Relaxed surfaces of ZrBi2 (I4/mcm)

Miller indices refer to the conventional cell with roughly a = 7.1 Å, c = 6.4 Å. A slab's termination, or an adsorbate's site, needn't be the most stable one. Unless it was free, the lattice is the bulk crystal's, which may come from another functional.

A (110) slab (12 Bi and 6 Zr atoms), relaxed in r2SCAN with the first 6 atoms held:
18
Lattice="5.9454 0 0 -2.6011 5.3461 0 0 0 28.5911" pbc="T T F"
Bi -0.465 4.01 12.54
Zr 0.836 1.337 13.53
Zr 2.508 4.01 13.53
Bi 3.809 1.337 14.521
Bi 0.833 3.198 16.051
Bi -1.762 4.821 16.051
Bi 3.809 1.337 7.259
Bi -0.465 4.01 8.252
Zr 0.836 1.337 8.506
Zr 2.508 4.01 8.506
Bi 5.122 0.515 10.993
Bi 2.495 2.158 10.993
Bi 3.809 1.337 17.704
Zr 0.836 1.337 18.565
Zr 2.508 4.01 18.565
Bi -0.465 4.01 19.606
Bi 5.2 0.467 21.135
Bi 2.418 2.207 21.135

A (110) slab (24 Bi and 12 Zr atoms), relaxed in r2SCAN:
36
Lattice="5.9454 0 0 -0.7431 10.6923 0 0 0 30.1213" pbc="T T F"
Bi 1.645 8.563 7.505
Bi 4.503 10.127 7.499
Bi 2.328 1.205 8.943
Bi 4.566 6.82 8.902
Bi 0.48 4.015 9.501
Zr 5.21 1.308 9.955
Zr 1.686 6.715 9.985
Zr 3.449 4.026 10.073
Zr 0.105 9.35 10.111
Bi 3.09 9.348 10.927
Bi 3.555 2.134 12.494
Bi 3.346 5.878 12.518
Bi 0.877 0.61 12.55
Bi 0.064 7.428 12.563
Bi 3.081 9.35 14.072
Bi 0.475 3.972 14.184
Zr 3.445 4.001 15.036
Zr 0.111 9.376 15.028
Zr 5.102 1.345 15.086
Zr 1.747 6.663 15.094
Bi 2.127 1.374 15.937
Bi 4.722 6.688 16.05
Bi 4.992 3.212 17.627
Bi 1.724 4.736 17.571
Bi 1.794 8.61 17.558
Bi 4.457 10.161 17.604
Bi 4.713 6.69 19.194
Zr 5.097 1.32 20.048
Zr 1.753 6.689 20.01
Zr 0.172 9.323 20.136
Zr 3.337 4.038 20.166
Bi 2.121 1.331 20.62
Bi 0.273 4.142 21.178
Bi 3.237 9.218 21.219
Bi 3.301 5.911 22.622
Bi 0.213 7.475 22.616

A (101) slab (12 Bi and 6 Zr atoms), relaxed in r2SCAN:
18
Lattice="5.9454 0 0 -1.6721 5.7054 0 0 0 27.7354" pbc="T T F"
Bi 0.474 2.622 7.415
Zr -0.717 5.227 8.071
Bi 2.191 5.701 8.197
Bi 3.731 2.953 9.602
Zr 0.778 3.792 10.344
Bi 0.873 0.735 10.847
Bi 2.502 5.672 12.204
Zr 2.541 2.586 12.685
Bi -0.459 3.441 13.155
Bi 1.202 0.455 14.58
Zr 4.148 1.311 15.05
Bi 2.514 3.93 15.531
Bi -0.13 3.162 16.889
Zr 5.911 0.104 17.391
Bi 2.958 0.943 18.133
Bi 2.825 3.901 19.538
Zr -0.212 4.375 19.665
Bi 0.269 1.275 20.321

A (211) slab (20 Bi and 10 Zr atoms), relaxed in r2SCAN:
30
Lattice="5.9454 0 0 -0.929 9.4717 0 0 0 27.8024" pbc="T T F"
Bi 0.713 1.219 7.641
Bi -0.428 6.605 7.749
Bi 3.934 3.714 7.853
Zr 2.504 6.55 8.133
Bi 3.574 0.007 8.416
Zr 0.87 3.925 8.984
Zr 5.074 1.774 10.328
Bi -0.316 8.363 10.579
Bi 2.47 5.765 10.877
Bi 2.106 2.066 11.16
Bi 5.155 4.574 11.542
Zr 2.588 8.772 11.584
Zr 0.835 6.566 13.225
Bi 5.06 1.255 13.499
Bi 2.107 3.619 13.853
Bi 3.838 7.111 13.95
Bi 1.814 0.002 14.303
Zr 5.11 4.163 14.578
Zr 3.357 1.958 16.219
Bi 0.79 6.155 16.26
Bi 3.839 8.664 16.643
Bi 3.475 4.964 16.926
Bi 0.316 2.366 17.224
Zr 0.871 8.955 17.475
Zr 5.075 6.805 18.819
Bi 3.3 1.251 19.387
Zr 3.442 4.179 19.67
Bi 2.012 7.016 19.95
Bi 0.428 4.124 20.053
Bi 0.216 0.038 20.161

A (112) slab (20 Bi and 10 Zr atoms), relaxed in r2SCAN:
30
Lattice="5.9454 0 0 0 10.0809 0 0 0 27.3153" pbc="T T F"
Bi 1.538 2.52 7.442
Bi 5.369 6.004 8.08
Bi 5.369 9.118 8.08
Zr 2.506 5.147 8.422
Zr 2.506 9.975 8.422
Bi 4.319 2.52 8.891
Bi 2.573 7.561 10.206
Zr 4.237 0.027 10.974
Bi 1.242 0.996 11.009
Bi 1.242 4.045 11.009
Zr 4.237 5.013 10.974
Bi 5.888 7.561 11.775
Bi 4.201 2.52 12.857
Zr 5.852 5.054 13.658
Bi 2.88 6.018 13.658
Bi 2.88 9.103 13.658
Zr 5.852 10.067 13.658
Bi 1.558 2.52 14.458
Bi 5.816 7.561 15.54
Zr 1.522 0.027 16.341
Bi 4.518 0.996 16.306
Bi 4.518 4.045 16.306
Zr 1.522 5.013 16.341
Bi 3.187 7.561 17.11
Bi 1.441 2.52 18.424
Zr 3.254 5.147 18.893
Zr 3.254 9.975 18.893
Bi 0.39 6.004 19.236
Bi 0.39 9.118 19.236
Bi 4.222 2.52 19.874
